Relaxed structures: Fm-3m Mg2Ge(110) on Pnma BeAl2O4(010)

3 cells of Mg2Ge(110) on 2 of BeAl2O4(010), with [1-10] along [001]; the film is strained by −1.4% and −1.6% in the plane and +0.8% along its normal. The learned potential PET-MAD placed the film on the substrate, for up to three pairs of terminations. DFT then relaxed up to 6 Å on each side of the interface, with the rest of the substrate held and the rest of the film rigid, and the same atoms of each slab alone.

The interface (48 Al, 24 Be, 30 Ge, 60 Mg and 96 O atoms), relaxed in r2SCAN+rVV10:
258
Lattice="4.4146 0 0 0 18.7545 0 0 0 51.84" pbc="T T F"
O 3.257 8.018 6.634
O 3.257 17.395 6.634
O 0.931 1.437 6.82
O 0.931 10.814 6.82
Al 4.34 9.311 6.868
Al 4.34 18.688 6.868
Be 1.858 0.814 8
O 0.894 4.022 8.044
O 3.102 5.615 7.986
Be 1.858 10.191 8
O 0.894 13.399 8.044
O 3.102 14.992 7.986
O 3.402 0.886 8.126
Al 2.436 7.301 8.071
O 1.136 8.678 8.088
O 3.402 10.263 8.126
Al 2.436 16.678 8.071
O 1.136 18.056 8.088
Al 0.092 2.456 8.223
Be 0.144 5.353 8.209
Al 0.092 11.833 8.223
Be 0.144 14.73 8.209
Al 2.172 4.665 9.248
O 1.042 6.223 9.219
Al 2.172 14.043 9.248
O 1.042 15.6 9.219
O 1.134 1.477 9.386
O 1.134 10.854 9.386
O 3.304 3.137 9.487
Al 0.002 9.361 9.482
O 3.304 12.514 9.487
Al 0.002 18.738 9.482
O 3.301 7.865 9.564
O 3.301 17.243 9.564
O 3.343 5.314 10.749
O 3.343 14.691 10.749
O 3.275 0.636 10.815
Al 2.188 2.153 10.805
O 1.258 3.849 10.758
Be 4.104 3.845 10.772
Al 0.031 6.799 10.763
O 0.952 8.513 10.807
Be 2.506 8.518 10.824
O 3.275 10.014 10.815
Al 2.188 11.53 10.805
O 1.258 13.227 10.758
Be 4.104 13.223 10.772
Al 0.031 16.176 10.763
O 0.952 17.89 10.807
Be 2.506 17.895 10.824
Al 0 0 12.148
O 3.34 3.157 12.064
Al 2.207 4.689 12.148
O 3.282 7.845 12.064
Al 0 9.377 12.148
O 3.34 12.534 12.064
Al 2.207 14.066 12.148
O 3.282 17.223 12.064
O 1.133 1.532 12.231
O 1.075 6.221 12.231
O 1.133 10.909 12.231
O 1.075 15.598 12.231
O 3.474 0.847 13.513
Be 1.916 0.871 13.513
Al 4.392 2.556 13.513
O 1.067 4.059 13.513
O 3.148 5.536 13.513
Be 0.291 5.56 13.513
Al 2.23 7.244 13.513
O 1.141 8.748 13.513
Be 1.916 10.248 13.513
O 3.474 10.225 13.513
Al 4.392 11.933 13.513
O 1.067 13.437 13.513
Be 0.291 14.937 13.513
O 3.148 14.913 13.513
Al 2.23 16.622 13.513
O 1.141 18.125 13.513
O 1.133 1.532 14.794
O 1.075 6.221 14.794
O 1.133 10.909 14.794
O 1.075 15.598 14.794
Al 0 0 14.878
Al 2.207 4.689 14.878
Al 0 9.377 14.878
Al 2.207 14.066 14.878
O 3.34 3.157 14.961
O 3.282 7.845 14.961
O 3.34 12.534 14.961
O 3.282 17.223 14.961
O 3.274 0.629 16.243
Al 2.185 2.133 16.243
O 1.267 3.841 16.243
Be 4.123 3.818 16.243
O 3.348 5.318 16.243
Al 0.022 6.821 16.243
O 0.941 8.53 16.243
Be 2.499 8.506 16.243
O 3.274 10.007 16.243
Al 2.185 11.51 16.243
O 1.267 13.219 16.243
Be 4.123 13.195 16.243
O 3.348 14.695 16.243
Al 0.022 16.199 16.243
O 0.941 17.907 16.243
Be 2.499 17.884 16.243
O 3.34 3.157 17.524
O 3.282 7.845 17.524
O 3.34 12.534 17.524
O 3.282 17.223 17.524
Al 0 0 17.608
Al 2.207 4.689 17.608
Al 0 9.377 17.608
Al 2.207 14.066 17.608
O 1.133 1.532 17.691
O 1.075 6.221 17.691
O 1.133 10.909 17.691
O 1.075 15.598 17.691
Al 4.406 2.543 18.941
Be 0.296 5.539 18.932
O 1.063 13.428 18.948
Be 0.285 14.918 18.924
O 3.147 14.919 18.946
Be 1.898 0.843 18.997
O 3.469 0.84 19.001
O 1.076 4.056 18.955
O 3.155 5.562 18.964
Al 2.222 7.265 18.979
O 1.135 8.759 19.005
Be 1.901 10.238 18.989
O 3.47 10.221 18.994
Al 4.394 11.921 18.965
Al 2.221 16.628 18.979
O 1.13 18.132 19.017
O 1.076 6.202 20.194
O 1.068 15.578 20.178
O 1.105 1.562 20.279
O 3.367 3.226 20.336
Al 2.216 4.709 20.317
O 1.114 10.952 20.265
Al 2.189 14.06 20.297
O 3.37 12.586 20.412
Al 4.375 0.023 20.501
O 3.23 7.849 20.547
Al 4.392 9.449 20.494
O 3.231 17.205 20.523
Al 2.371 2.212 21.52
Al 0.111 6.833 21.579
Be 2.344 8.757 21.566
Al 2.295 11.623 21.618
O 3.272 14.796 21.586
Al 0.097 16.161 21.584
Be 2.349 18.024 21.623
O 3.088 0.607 21.695
O 1.287 3.83 21.707
Be 4.133 3.826 21.731
O 3.298 5.359 21.712
O 0.884 8.486 21.73
O 3.136 10.07 21.685
O 1.278 13.184 21.698
Be 4.141 13.325 21.735
O 0.862 17.811 21.791
O 3.437 2.962 22.826
Al 2.064 4.895 23.037
O 3.335 12.769 22.997
Al 2.251 14.316 23.016
O 0.79 15.291 23.021
O 0.84 6.215 23.097
Mg 4.181 2.84 24.686
Mg 4.14 12.007 24.655
Mg 0.307 18.274 24.683
Ge 1.957 10.476 24.806
Ge 2.543 16.795 24.786
Mg 0.054 5.899 24.948
Mg 4.207 9.087 24.932
Mg 0.243 15.364 24.915
Ge 2.12 4.317 25.314
Ge 0.099 1.094 26.953
Mg 2.166 12.049 27.023
Ge 0.039 13.64 26.996
Ge 4.292 7.479 27.145
Mg 2.058 9.047 27.122
Mg 2.316 15.208 27.091
Mg 2.35 18.261 27.079
Mg 2.268 2.618 27.195
Mg 2.122 5.955 27.288
Mg 4.403 12.124 29.338
Mg 0.041 15.205 29.342
Mg 0.051 18.331 29.337
Mg 0.022 2.707 29.369
Ge 2.204 4.257 29.415
Mg 4.38 5.845 29.404
Mg 4.369 9.015 29.386
Ge 2.184 10.573 29.396
Ge 2.248 16.772 29.374
Ge 0.002 1.159 31.633
Mg 2.209 2.728 31.633
Mg 2.211 5.841 31.633
Ge 0.002 7.41 31.633
Mg 2.209 8.979 31.633
Mg 2.211 12.092 31.633
Ge 0.002 13.662 31.633
Mg 2.209 15.231 31.633
Mg 2.211 18.344 31.633
Mg 0.003 2.715 33.894
Ge 2.21 4.284 33.893
Mg 0.001 5.853 33.893
Mg 0.003 8.967 33.894
Ge 2.21 10.536 33.893
Mg 0.001 12.105 33.893
Mg 0.003 15.218 33.894
Ge 2.21 16.787 33.893
Mg 0.001 18.356 33.893
Ge 0.002 1.159 36.154
Mg 2.209 2.728 36.154
Mg 2.211 5.841 36.154
Ge 0.002 7.41 36.154
Mg 2.209 8.979 36.154
Mg 2.211 12.092 36.154
Ge 0.002 13.662 36.154
Mg 2.209 15.231 36.154
Mg 2.211 18.344 36.154
Mg 0.003 2.715 38.414
Ge 2.21 4.284 38.414
Mg 0.001 5.853 38.414
Mg 0.003 8.967 38.414
Ge 2.21 10.536 38.414
Mg 0.001 12.105 38.414
Mg 0.003 15.218 38.414
Ge 2.21 16.787 38.414
Mg 0.001 18.356 38.414
Ge 0.002 1.159 40.675
Mg 2.209 2.728 40.675
Mg 2.211 5.841 40.675
Ge 0.002 7.41 40.675
Mg 2.209 8.979 40.675
Mg 2.211 12.092 40.675
Ge 0.002 13.662 40.675
Mg 2.209 15.231 40.675
Mg 2.211 18.344 40.675
Mg 0.004 2.69 42.958
Ge 2.21 4.284 42.983
Mg 0.004 5.878 42.958
Mg 0.004 8.942 42.958
Ge 2.21 10.535 42.983
Mg 0.004 12.129 42.958
Mg 0.004 15.193 42.958
Ge 2.21 16.787 42.983
Mg 0.004 18.381 42.958
Mg 2.211 2.614 45.129
Mg 2.211 5.954 45.132
Mg 2.211 8.866 45.129
Mg 2.211 12.206 45.132
Mg 2.211 15.117 45.129
Mg 2.211 18.457 45.132
Ge 0.006 1.159 45.231
Ge 0.006 7.411 45.231
Ge 0.006 13.662 45.231

The strained slab of Fm-3m Mg2Ge(110) alone (30 Ge and 60 Mg atoms), relaxed in r2SCAN+rVV10:
90
Lattice="4.4146 0 0 0 18.7545 0 0 0 33.6" pbc="T T F"
Ge 2.202 4.298 6.566
Ge 2.202 10.549 6.567
Ge 2.202 16.8 6.566
Mg 4.41 2.841 6.69
Mg 4.41 5.755 6.69
Mg 4.41 9.092 6.69
Mg 4.41 12.006 6.691
Mg 4.41 15.343 6.69
Mg 4.41 18.257 6.691
Ge 4.41 1.172 8.839
Ge 4.41 7.423 8.839
Ge 4.41 13.675 8.839
Mg 2.202 2.769 8.867
Mg 2.202 5.826 8.868
Mg 2.202 9.021 8.868
Mg 2.202 12.078 8.868
Mg 2.202 15.272 8.868
Mg 2.202 18.329 8.867
Mg 4.409 2.737 11.139
Mg 4.409 5.858 11.14
Mg 4.408 8.989 11.139
Mg 4.409 12.11 11.14
Mg 4.408 15.24 11.14
Mg 4.409 18.361 11.14
Ge 2.201 4.298 11.163
Ge 2.201 10.549 11.163
Ge 2.201 16.801 11.163
Ge 4.408 1.172 13.402
Mg 2.199 2.741 13.402
Mg 2.201 5.854 13.402
Ge 4.408 7.423 13.402
Mg 2.199 8.992 13.402
Mg 2.201 12.106 13.402
Ge 4.408 13.675 13.402
Mg 2.199 15.244 13.402
Mg 2.201 18.357 13.402
Mg 4.409 2.729 15.662
Ge 2.2 4.298 15.662
Mg 4.407 5.867 15.662
Mg 4.409 8.98 15.662
Ge 2.2 10.549 15.662
Mg 4.407 12.118 15.662
Mg 4.409 15.232 15.662
Ge 2.2 16.801 15.662
Mg 4.407 18.37 15.662
Ge 4.408 1.172 17.923
Mg 2.199 2.741 17.922
Mg 2.201 5.854 17.923
Ge 4.408 7.423 17.923
Mg 2.199 8.992 17.922
Mg 2.201 12.106 17.923
Ge 4.408 13.675 17.923
Mg 2.199 15.244 17.922
Mg 2.201 18.357 17.923
Mg 4.409 2.729 20.183
Ge 2.2 4.298 20.183
Mg 4.407 5.867 20.183
Mg 4.409 8.98 20.183
Ge 2.2 10.549 20.183
Mg 4.407 12.118 20.183
Mg 4.409 15.232 20.183
Ge 2.2 16.801 20.183
Mg 4.407 18.37 20.183
Ge 4.408 1.172 22.444
Mg 2.199 2.741 22.443
Mg 2.201 5.854 22.444
Ge 4.408 7.423 22.444
Mg 2.199 8.992 22.443
Mg 2.201 12.106 22.444
Ge 4.408 13.675 22.444
Mg 2.199 15.244 22.443
Mg 2.201 18.357 22.444
Mg 4.41 2.704 24.727
Mg 4.41 5.891 24.727
Mg 4.41 8.955 24.727
Mg 4.41 12.143 24.727
Mg 4.41 15.207 24.727
Mg 4.41 18.394 24.727
Ge 2.201 4.297 24.751
Ge 2.201 10.549 24.751
Ge 2.201 16.8 24.751
Mg 2.202 2.628 26.898
Mg 2.202 5.968 26.901
Mg 2.202 8.879 26.898
Mg 2.202 12.219 26.901
Mg 2.202 15.131 26.898
Mg 2.202 18.471 26.901
Ge 4.411 1.173 27
Ge 4.411 7.424 27
Ge 4.411 13.676 27
